Relaxed surfaces of SrSiO3 (P21/c)

Miller indices refer to the conventional cell with roughly a = 7.5 Å, b = 6.1 Å, c = 13.5 Å, beta = 117.1°. A slab's termination, or an adsorbate's site, needn't be the most stable one. Unless it was free, the lattice is the bulk crystal's, which may come from another functional.

A (11-1) slab (72 O, 24 Si and 24 Sr atoms), relaxed in r2SCAN+rVV10:
120
Lattice="9.5939 0 0 1.0205 11.9927 0 0 0 31.1006" pbc="T T F"
Sr 7.563 9.992 7.821
O 5.281 10.295 7.831
O 1.127 6.075 8.343
O 9.328 8.495 8.517
Sr 1.125 3.828 8.561
O 8.412 3.883 8.818
Si 9.875 7.121 9.173
Si 4.739 10.708 9.266
O 3.913 0.342 9.534
O 8.276 11.222 9.724
O 3.31 10.257 9.839
O 8.553 6.393 9.904
O 2.785 2.736 9.962
Si 8.134 4.777 10.091
Sr 0.871 10.049 10.127
O 5.922 10.029 10.326
O 1.227 7.652 10.485
Si 3.369 1.392 10.654
O 6.685 4.904 10.783
O 3.929 6.969 10.915
Sr 6.325 7.513 10.944
Si 7.39 10.589 10.919
Sr 4.297 4.453 11.005
O 9.288 4.178 11.203
Si 2.437 7.066 11.486
O 8.116 9.267 11.466
O 4.681 1.919 11.587
O 2.005 5.456 11.649
O 2.367 0.724 11.713
Sr 9.637 1.556 11.876
O 7.302 2.036 12.104
O 6.995 11.639 12.118
Sr 3.647 10.247 12.325
Si 0.771 4.662 12.39
O 1.124 10.897 12.449
Si 5.965 1.271 12.465
O 2.236 7.944 12.828
O 1.282 3.303 13.052
O 6.961 6.738 13.152
Sr 9.253 8.04 13.191
Sr 7.234 4.269 13.267
O 5.488 8.924 13.294
O 4.617 4.379 13.397
O 9.576 5.602 13.408
O 5.585 1.327 14.038
Sr 3.18 2.109 13.953
Si 10.372 11.08 14.005
Si 6.033 7.648 14.079
O 9.515 0.722 14.273
O 4.185 11.666 14.404
O 9.014 10.443 14.54
Sr 6.549 10.776 14.647
Si 4.421 5.143 14.785
O 4.824 6.758 14.766
O 8.403 3.061 15.043
O 1.954 10.373 14.973
O 6.992 8.199 15.337
O 2.958 5.1 15.436
Sr 2.541 7.81 15.393
Si 9.16 1.747 15.522
Si 3.43 10.894 15.578
Sr 0.455 4.831 15.708
O 9.633 7.54 15.664
O 5.599 4.442 15.764
O 1.043 2.268 16.127
O 4.188 9.58 16.058
O 7.767 5.883 16.334
Si 8.169 7.498 16.316
Sr 6.042 1.865 16.453
O 3.577 2.198 16.56
O 8.406 0.975 16.696
O 3.076 11.919 16.828
Si 6.558 4.993 17.022
Si 2.219 1.561 17.096
Sr 9.411 10.532 17.148
O 7.005 11.314 17.063
O 3.015 7.039 17.693
O 7.973 8.262 17.703
O 7.103 3.717 17.806
Sr 5.357 8.372 17.833
Sr 3.338 4.601 17.909
O 5.63 5.903 17.948
O 1.715 9.338 18.049
O 0.76 4.697 18.272
Si 6.625 11.37 18.635
O 1.873 1.744 18.652
Si 2.225 7.979 18.71
Sr 8.944 2.394 18.776
O 5.596 1.002 18.983
O 5.288 10.605 18.997
Sr 2.954 11.085 19.225
O 10.224 11.917 19.388
O 0.992 7.185 19.451
O 7.909 10.722 19.513
O 4.475 3.374 19.635
Si 0.559 5.575 19.615
O 3.303 8.463 19.897
Sr 8.294 8.188 20.096
Si 5.2 2.052 20.181
Sr 6.266 5.128 20.156
O 8.662 5.672 20.185
O 5.906 7.737 20.317
Si 9.222 11.249 20.447
O 1.769 4.989 20.616
O 6.669 2.612 20.774
Sr 2.126 2.592 20.973
Si 4.457 7.864 21.009
O 9.806 9.905 21.138
O 4.038 6.248 21.197
O 9.281 2.384 21.262
O 4.314 1.419 21.376
O 7.657 0.307 21.566
Si 7.851 1.933 21.835
Si 2.716 5.52 21.928
O 4.179 8.758 22.283
Sr 1.872 8.813 22.54
O 3.262 4.146 22.584
O 1.87 6.566 22.758
O 7.31 2.346 23.27
Sr 5.028 2.649 23.279

A (21-1) slab (96 O, 32 Si and 32 Sr atoms), relaxed in r2SCAN+rVV10 with the first 66 atoms held:
160
Lattice="13.4688 0 0 -6.1531 12.7988 0 0 0 28.6666" pbc="T T F"
O 9.962 1.208 11.793
Sr 4.695 0.034 12.033
Sr 1.979 6.637 12.119
O 6.887 9.84 12.095
O -0.243 5.12 12.204
Si 8.101 8.807 12.205
O 1.812 9.242 12.284
Si 0.383 10.067 12.349
O 6.771 1.36 12.399
O 8.129 3.626 12.638
O 11.288 3.387 12.67
O 4.164 8.241 12.658
Si 3.966 3.183 12.755
Si 3.35 9.616 12.786
O 3.152 4.558 12.883
O -0.813 9.173 12.903
O -3.972 9.412 12.871
O 0.544 11.439 13.142
Si 6.933 2.732 13.192
O 5.504 3.557 13.257
Si -0.785 3.992 13.336
O 7.559 7.679 13.337
O 0.429 2.959 13.446
Sr 5.337 6.162 13.422
Sr 2.621 12.765 13.508
O -2.646 11.591 13.748
O 3.429 2.045 13.88
Sr 1.149 0.622 14.032
O 9.653 6.18 13.951
O 5.861 12.498 13.976
Sr -1.539 7.18 14.086
Si -3.688 10.447 14.125
O 3.45 10.392 14.18
O 1.153 6.813 14.487
Si 8.291 6.758 14.541
Sr 9.606 3.784 14.634
Sr 6.141 10.025 14.58
O -1.258 4.707 14.691
O -5.051 11.025 14.716
O 7.326 2.36 14.786
O 7.249 5.614 14.918
O 10.327 1.447 15.221
Sr 1.982 4.44 15.159
Sr -0.734 11.043 15.244
Si 11.541 0.414 15.33
O -2.956 9.526 15.33
O 5.252 0.849 15.41
Si 3.823 1.674 15.475
O 4.058 5.765 15.524
O 8.574 7.793 15.796
O 5.416 8.032 15.764
O 1.451 12.647 15.784
Si 6.79 1.223 15.912
Si 1.253 7.589 15.88
O 2.627 0.78 16.029
O 12.937 1.019 15.996
O 0.439 8.964 16.008
O 3.984 3.046 16.268
Si 4.22 7.138 16.318
O 2.791 7.962 16.382
Si -3.499 8.397 16.462
Sr 2.624 10.568 16.548
O 4.846 12.085 16.462
Sr 6.061 4.372 16.634
O -2.284 7.365 16.572
O 0.794 3.198 16.874
O 11.603 2.921 8.019
Sr 8.602 6.881 7.982
O 0.509 10.566 8.279
O 4.965 5.317 8.438
Sr 12.515 0.848 8.533
O 10.102 5.243 8.565
O -3.783 9.039 8.61
O 7.02 8.818 8.655
Sr 1.449 8.453 8.896
Si 11.097 4.068 8.987
Sr 4.218 1.885 9.113
O 1.66 0.782 9.225
Si 8.317 9.459 9.318
O 3.459 9.659 9.339
O 6.333 3.262 9.487
O 2.781 4.067 9.475
Si 0.535 11.508 9.54
O 4.769 12.048 9.528
Si 6.083 4.829 9.61
Si 3.722 5.337 9.578
O 5.963 0.145 9.657
O 8.127 11.042 9.745
O -1.08 4.765 9.795
O 7.323 5.823 9.751
O 3.084 6.79 9.786
Si 3.566 11.105 10.013
O 2.117 11.905 10.007
Sr 5.21 8.214 10.137
Sr 7.975 1.666 10.29
O 10.233 3.317 10.276
Si -4.325 12.315 10.264
O -2.859 11.693 10.416
O 0.176 7.073 10.453
O 8.56 8.365 10.729
Sr -2.256 9.202 10.679
O 12.378 1.776 10.795
O 4.952 5.257 10.81
O -0.008 10.465 10.78
Sr 1.216 2.728 10.926
Si -0.908 5.972 10.886
Sr 9.175 5.426 11.339
O 3.809 2.306 11.425
Si 10.997 2.345 11.396
O -2.248 6.687 11.403
Sr 6.122 12.125 11.608
O 1.199 0.076 11.665
O 3.865 10.773 11.666
O 9.557 4.33 17.002
O 0.737 6.431 17.001
Sr -1.519 5.08 17.058
O 6.947 2.1 17.242
Si -0.241 2.061 17.27
O 6.851 10.518 17.264
Sr -4.573 11.779 17.328
Sr 9.539 1.678 17.74
Si 5.51 11.232 17.781
O 11.847 2.63 17.872
O 4.611 6.74 17.887
O -3.957 8.84 17.938
O -0.35 11.948 17.856
Sr 6.859 8.003 17.988
O 4.426 10.132 18.214
O 7.461 5.512 18.25
O 0.523 1.089 18.39
Sr 2.781 2.74 18.377
Si 8.928 4.89 18.403
Sr -0.607 8.991 18.53
O 2.486 5.3 18.659
Si 1.036 6.1 18.654
O 9.944 6.163 18.922
O 1.518 10.414 18.88
O -2.72 11.381 18.916
O 5.683 12.44 18.872
O 4.793 4.261 19.01
O -0.166 5.157 19.138
Si 4.068 5.697 19.127
Si 0.88 11.867 19.089
Si -1.481 12.376 19.057
O 7.975 0.339 19.192
O 4.423 1.144 19.18
O 1.144 7.546 19.328
Si -3.714 7.746 19.349
O 9.096 3.624 19.442
Sr 6.538 2.521 19.553
Si 13.127 0.338 19.68
Sr 3.153 8.752 19.771
O -2.418 8.387 20.012
Sr 11.71 3.558 20.134
O 8.386 8.166 20.057
O -5.5 11.962 20.101
O -0.363 11.887 20.228
O 4.094 6.639 20.388
O 12.622 1.485 20.648
Sr -3.999 10.324 20.685

A (110) slab (72 O, 24 Si and 24 Sr atoms), relaxed in r2SCAN+rVV10 with the first 52 atoms held:
120
Lattice="9.5939 0 0 -4.7645 12.5732 0 0 0 30.1587" pbc="T T F"
Sr 6.999 2.255 12.118
Sr 1.413 4.486 12.167
O -1.178 4.594 12.365
O 2.197 9.828 12.351
Si 1.447 11.232 12.397
O 3.712 5.749 12.72
O 1.117 6.825 12.972
Si 3.383 1.341 13.295
O 2.633 2.746 13.341
O 6.008 7.98 13.327
Sr 3.416 8.087 13.525
Sr -2.169 10.318 13.574
Si -1.368 4.774 13.942
O 4.963 10.963 13.871
O 1.052 11.688 13.934
O 2.581 0.19 14.05
O -0.301 8.823 13.987
O 4.843 1.564 14.102
Sr 0.279 1.124 14.245
Si 0.233 7.337 14.194
O 7.38 1.31 14.512
O 6.773 4.46 14.542
O -0.979 6.272 14.543
O -0.198 3.75 14.6
Sr 4.285 4.159 14.551
Si 6.005 0.537 14.769
Si 4.61 10.593 15.389
O 2 4.857 15.616
O 3.841 6.67 15.617
Sr 6.33 6.971 15.607
O 1.219 7.38 15.559
O 3.235 9.82 15.647
Sr 0.741 10.006 15.913
Si 0.787 3.793 15.964
O 5.771 9.566 16.057
O -1.56 10.94 16.109
O 1.321 2.307 16.171
Si 2.388 6.356 16.217
O 4.798 12.016 16.225
O 5.651 0.167 16.288
Sr 3.19 0.812 16.585
Sr 7.198 3.043 16.633
O 4.607 3.15 16.832
O -1.612 8.384 16.818
Si -2.362 9.789 16.864
O -0.097 4.305 17.187
O 6.902 5.381 17.439
O 8.418 1.302 17.808
O 2.199 6.536 17.793
Si 4.403 12.471 17.762
Sr -0.393 6.644 17.992
Sr 3.616 8.875 18.041
Sr 4.86 6.357 7.487
O 2.608 6.145 7.912
O 4.908 8.334 8.508
O 6.359 4.875 8.637
O 5.611 2.212 8.956
Sr 1.928 12.395 9.123
O 8.9 0.822 9.401
Si 2.299 6.325 9.449
Si 6.302 3.531 9.483
O 3.313 10.339 9.541
O -0.67 12.351 9.485
Sr 3.258 2.151 9.575
Si 4.009 8.902 9.687
O 1.017 2.987 9.959
O 7.851 3.194 10.025
O 0.818 6.197 10.059
O 2.821 7.778 10.091
Si -0.305 2.126 10.238
O 3.311 5.176 10.218
Sr -1.514 5.798 10.266
O 5.399 3.945 10.99
Si -1.138 11.992 10.963
O 5.656 6.476 11.064
O 4.962 8.965 11.113
O -1.944 8.09 11.188
Sr 0.515 8.474 11.232
Si 4.506 5.366 11.338
O -2.582 11.45 11.318
Sr 4.595 11.581 11.29
O 2.132 12.436 11.589
Si 6.141 7.946 11.71
O -0.06 10.95 11.706
O 3.814 0.934 11.75
O -0.307 1.714 11.833
O 1.328 9.416 18.325
Si 4.474 3.184 18.448
O -2.793 10.196 18.408
O 1.08 0.18 18.453
O 3.718 11.267 18.57
Si 6.109 5.764 18.821
O -1.162 12.253 18.84
Sr 0.506 2.656 18.926
Sr 1.254 12.122 18.869
O 5.653 2.165 19.046
O 2.965 3.04 18.971
O 4.959 4.654 19.095
O 5.216 7.185 19.168
Si -2.606 11.711 19.196
Sr 2.535 5.331 19.893
O 7.304 5.954 19.941
Si 1.326 9.003 19.921
O 7.794 3.352 20.067
O 0.203 4.933 20.1
O 2.763 7.936 20.134
O 0.003 8.143 20.2
Si 6.605 2.227 20.472
O 7.301 0.791 20.618
Sr -2.237 8.979 20.584
Si -1.278 4.805 20.709
Si 4.313 7.599 20.675
O -3.074 11.352 20.674
O 1.715 10.308 20.758
Sr 3.922 11.308 21.036
O 5.004 8.918 21.202
O 4.255 6.254 21.522
O 5.706 2.796 21.65
O -1.588 4.985 22.246
Sr 5.754 4.773 22.672

A (110) slab (120 O, 40 Si and 40 Sr atoms), relaxed in r2SCAN+rVV10 with the first 52 atoms held:
200
Lattice="9.5939 0 0 -4.7645 12.5732 0 0 0 39.092" pbc="T T F"
Sr 3.19 0.812 16.585
Sr 7.198 3.043 16.633
O 4.607 3.15 16.832
O -1.612 8.384 16.818
Si -2.362 9.789 16.864
O -0.097 4.305 17.187
O 6.902 5.381 17.439
O 8.418 1.302 17.808
O 2.199 6.536 17.793
Si 4.403 12.471 17.762
Sr -0.393 6.644 17.992
Sr 3.616 8.875 18.041
O 1.154 9.52 18.337
Si 4.417 3.33 18.409
O -2.757 10.244 18.401
O 5.484 7.38 18.454
O 3.601 11.32 18.516
O 1.034 0.121 18.569
Si 6.018 5.894 18.661
Sr 1.3 12.254 18.712
Sr 0.476 2.716 19.018
O 2.964 3.016 19.008
O 4.806 4.829 19.009
O -1.194 12.44 18.978
O 5.587 2.306 19.067
Si -2.569 11.667 19.236
Si 0.801 9.149 19.856
O 7.004 5.937 20.025
O 7.785 3.414 20.083
O 0.032 5.227 20.084
Sr 2.521 5.527 20.074
O -0.574 8.376 20.114
Si 6.572 2.349 20.431
Sr -3.068 8.562 20.38
O 1.962 8.122 20.523
O 7.106 0.863 20.638
O 4.225 9.497 20.576
Si -1.421 4.913 20.683
O 0.989 10.572 20.691
O -2.922 11.297 20.755
Sr 3.389 1.6 21.1
Sr 4.21 11.942 21.051
O 0.798 1.707 21.299
O 4.173 6.941 21.284
Si 3.423 8.345 21.33
O 5.688 2.862 21.653
O 3.094 3.938 21.905
Si 0.594 11.028 22.228
O -1.61 5.093 22.26
O -0.156 12.432 22.274
Sr 5.392 5.2 22.459
Sr -0.193 7.431 22.507
Sr 4.815 6.189 7.535
O 2.5 6.223 7.831
O 4.863 8.248 8.416
O 6.479 4.718 8.546
O 5.658 2.093 8.788
Sr 1.939 12.371 9.145
Si 6.378 3.366 9.39
Si 2.317 6.315 9.392
O 8.955 0.696 9.501
O 3.311 10.289 9.506
O -0.665 12.272 9.51
Sr 3.306 2.075 9.557
Si 4.01 8.852 9.606
O 1.021 2.869 10.027
O 3.465 5.168 9.964
O 7.859 3.044 10.079
O 0.894 6.103 10.112
O 2.825 7.748 10.091
Sr -1.46 5.709 10.151
Si -0.322 2.026 10.327
O 5.45 3.78 10.818
O 5.741 6.384 10.917
O 5.004 8.897 11
Si -1.137 11.947 10.992
Si 4.632 5.208 11.136
O -1.887 8.023 11.055
Sr 0.543 8.447 11.276
Sr 4.556 11.505 11.292
O -2.591 11.429 11.359
Si 6.196 7.872 11.568
O 2.078 12.503 11.629
O 3.846 0.886 11.755
O -0.072 10.923 11.784
O -0.364 1.697 11.937
Sr 1.382 4.431 12.053
Sr 6.944 2.369 12.423
O -1.166 4.722 12.371
O 2.251 9.906 12.386
Si 1.439 11.272 12.43
O 3.919 5.369 12.541
O 1.21 6.795 13.037
O 6.015 7.95 13.175
Si 3.437 1.342 13.283
O 2.714 2.763 13.25
Sr 3.499 8.076 13.368
Sr -2.195 10.329 13.564
Si -1.35 4.819 13.948
O -0.275 8.8 13.941
O 4.958 10.98 13.864
O 1.117 11.71 13.994
O 2.648 0.23 14.1
O 4.909 1.6 14.093
Sr 0.298 1.083 14.213
Si 0.27 7.33 14.219
O 6.769 4.432 14.471
O 7.406 1.322 14.642
O -0.209 3.763 14.59
Sr 4.216 4.188 14.634
O -0.964 6.289 14.593
Si 6.023 0.546 14.832
Si 4.604 10.59 15.375
O 1.976 4.881 15.616
O 3.819 6.666 15.553
Sr 6.331 7.002 15.565
O 1.195 7.404 15.61
O 3.241 9.801 15.644
Sr 0.746 10 15.905
Si 0.775 3.798 15.954
O 5.781 9.56 16.035
O 1.338 2.322 16.135
O -1.554 10.937 16.114
Si 2.379 6.378 16.212
O 4.8 12.004 16.23
O 5.616 0.183 16.332
O -2.62 8.06 22.76
Si 0.618 1.865 22.88
O 3.026 8.812 22.862
O 1.659 5.921 22.957
O -0.214 9.879 22.978
Si 2.221 4.445 23.138
O 2.045 11.257 23.057
Sr -2.514 10.816 23.188
O 4.585 11.016 23.448
O 1.802 0.839 23.482
Sr 6.26 1.241 23.527
O 8.772 1.577 23.539
O 1.02 3.363 23.476
Si 3.222 10.227 23.717
Si 6.567 7.697 24.26
O 3.961 1.954 24.499
Sr -1.219 4.055 24.458
O 3.206 4.48 24.502
O 5.184 6.921 24.45
O 5.822 3.811 24.622
Si 2.727 0.913 24.873
Sr 2.699 7.16 24.879
O -1.912 6.643 24.999
O 0.349 8.014 24.992
Si 4.346 3.424 25.144
O -2.885 9.106 25.098
O 2.868 9.836 25.228
O -1.493 12.017 25.151
Sr 0.427 10.487 25.528
Sr 9.091 0.168 25.724
O 0.283 5.481 25.842
Si -0.44 6.901 25.809
O 6.575 0.294 25.917
O 1.787 1.448 26.055
O -0.923 2.874 26.551
O 4.163 3.522 26.721
Sr 5.646 5.874 26.669
Si -3.206 9.544 26.662
O -4.019 10.911 26.706
Sr 1.615 3.812 27.039
O 3.36 6.547 27.155
O -0.849 7.358 27.337
O -1.696 9.894 27.308
Si 6.395 0.372 27.524
O 5.748 8.314 27.463
O 0.823 9.387 27.733
Sr 3.27 9.311 27.8
Sr -2.311 12.37 27.816
O 4.884 0.22 28.037
Si 7.959 3.035 27.956
Si -0.631 8.87 28.1
O 2.822 11.92 28.092
O 6.85 1.86 28.175
O 7.141 4.463 28.274
Si 3.318 6.217 28.765
Sr 4.457 2.534 28.941
O 0.172 0.495 29.001
O 2.103 2.14 28.981
O 4.732 5.199 29.013
O -0.469 3.075 29.128
O 1.976 5.374 29.065
Sr -0.31 6.168 29.535
Si 3.816 11.964 29.486
O 3.635 7.547 29.591
O -1.102 8.545 29.582
O 4.515 10.528 29.586
Si 0.68 1.929 29.7
Si 6.212 4.877 29.702
Sr 5.887 8.445 29.947
O 6.932 6.151 30.304
O 6.111 3.526 30.546
O 2.963 12.568 30.676
O 0.497 2.02 31.261
Sr 7.776 2.054 31.557

A (21-1) slab (96 O, 32 Si and 32 Sr atoms), relaxed in r2SCAN+rVV10:
160
Lattice="13.4688 0 0 -6.1531 12.7988 0 0 0 29.0721" pbc="T T F"
O 0.583 6.594 7.37
O -2.168 6.655 7.618
Sr -2.774 8.923 7.681
O -0.639 10.348 7.802
O 8.603 7.71 8.081
Si -0.709 6.66 8.244
Sr 9.575 5.286 8.603
O 3.925 1.848 8.673
O 1.749 9.112 8.883
Si 0.124 9.625 9.012
Sr -1.04 12.568 8.986
O 6.902 9.713 9.136
Sr 1.994 6.155 9.153
O -0.694 8.16 9.171
Si 8.006 8.603 9.262
O 7.101 1.087 9.522
O -0.557 5.626 9.547
O 8.114 3.638 9.64
O 11.151 3.681 9.746
Si 4.013 2.936 9.803
O 3.436 4.441 9.76
O 3.806 7.781 9.846
Si 2.962 9.089 9.935
O -4.02 9.309 9.896
Si 7.067 2.562 10.162
O 5.582 3.262 10.278
O 0.172 10.576 10.291
Si -0.959 4.19 10.427
O 0.37 3.277 10.53
Sr 5.402 5.955 10.542
O 7.44 7.59 10.491
Sr 9.026 0.005 10.615
O -2.613 11.488 10.566
O 9.722 6.271 10.916
O 3.311 10.295 10.874
Sr 1.044 0.865 11.015
Si -3.73 10.455 11.056
O 5.522 12.473 11.118
O 3.28 2.253 11.161
Sr -1.427 7.2 11.394
Sr 6.154 10.093 11.39
O 1.253 6.806 11.548
Si 8.331 6.718 11.58
O -5.049 11.157 11.62
Sr 9.624 3.812 11.716
O 7.456 2.291 11.795
O -1.319 4.795 11.922
O 7.387 5.505 12.026
Sr 1.98 4.373 12.19
O 5.279 0.884 12.388
O 10.243 1.512 12.385
O -3.018 9.583 12.357
Sr -0.823 11.107 12.385
Si 11.447 0.464 12.477
Si 3.83 1.667 12.616
O 4.12 5.724 12.615
O 1.421 12.539 12.66
O 8.605 7.746 12.842
O 5.373 8.077 12.776
Si 6.857 1.174 12.876
O 12.898 1.079 12.998
Si 1.266 7.544 12.968
O 0.376 8.88 13.037
O 2.655 0.689 13.053
Si 4.237 7.135 13.368
O 2.794 7.952 13.449
Si -3.526 8.437 13.511
Sr 2.62 10.531 13.547
O 4.054 2.936 13.561
Sr 6.129 4.307 13.734
O -2.283 7.449 13.705
O 4.755 12.226 13.693
O 0.862 3.153 13.946
O 0.722 6.414 14.09
O 6.848 10.637 14.053
O 9.381 4.063 14.235
Sr -4.324 11.562 14.178
O 6.974 1.887 14.304
Si -0.203 2.028 14.316
Sr -1.574 4.99 14.327
Sr 6.904 8.228 14.745
O -4.051 9.155 14.837
Si 5.533 11.19 14.756
O -1.645 11.331 14.768
Sr 9.654 1.656 14.895
O 11.95 2.581 15.019
O 4.607 6.803 14.982
O 4.468 10.065 15.126
Sr -0.799 8.911 15.338
O 0.574 0.992 15.379
O 7.613 5.769 15.367
Sr 2.709 2.687 15.526
O 1.276 10.282 15.511
Si 8.855 4.781 15.562
O 2.535 5.266 15.624
Si 1.092 6.083 15.704
O 4.954 4.338 16.036
O 2.675 12.529 16.019
Si 4.063 5.674 16.104
O 5.901 12.139 16.075
O 10.194 5.472 16.23
Si -1.527 12.043 16.196
O -0.044 5.141 16.296
O 3.909 0.679 16.412
O 1.21 7.494 16.457
Si 1.499 11.551 16.456
Si -6.117 12.754 16.595
Sr 6.153 2.111 16.687
O 8.347 3.634 16.716
O -4.913 11.705 16.687
O 0.051 12.333 16.684
Sr 3.349 8.845 16.882
O -2.058 7.713 17.046
O 6.649 8.423 17.15
O -2.126 10.927 17.277
Sr -4.295 9.406 17.356
O 10.379 2.06 17.452
O 4.076 6.412 17.524
Si -3.001 6.5 17.492
Sr -0.825 3.125 17.682
Sr 6.757 6.017 17.678
O 2.05 10.965 17.911
O -0.192 0.745 17.954
Si 9.059 2.763 18.016
Sr 4.286 12.352 18.057
O 2.018 2.923 18.198
O 9.077 6.947 18.156
Sr 2.457 0.414 18.457
O 7.943 1.73 18.506
Sr -0.072 7.263 18.53
O 4.959 9.941 18.542
O -2.111 5.627 18.581
Si 6.289 9.027 18.645
O 5.158 2.642 18.781
O -0.253 9.956 18.794
Si -1.737 10.656 18.91
Si 2.367 4.129 19.137
O 9.349 3.908 19.176
O 1.524 5.437 19.226
O 1.893 8.777 19.312
O 7.647 9.537 19.326
Si 1.317 10.282 19.269
O -2.784 9.58 19.432
O 5.886 7.592 19.525
O -1.772 12.13 19.55
Si 10.793 4.615 19.81
O -1.573 3.504 19.936
O 6.023 5.057 19.901
Sr 3.336 7.063 19.919
Sr 6.37 0.65 20.086
Si 5.206 3.592 20.061
O 3.58 4.106 20.19
O 1.404 11.37 20.399
Sr 9.223 7.932 20.469
Si 6.038 6.558 20.828
O 10.195 5.507 20.991
O 5.968 2.87 21.27
Sr 8.104 4.295 21.391
O 7.497 6.563 21.454
O 4.747 6.624 21.702
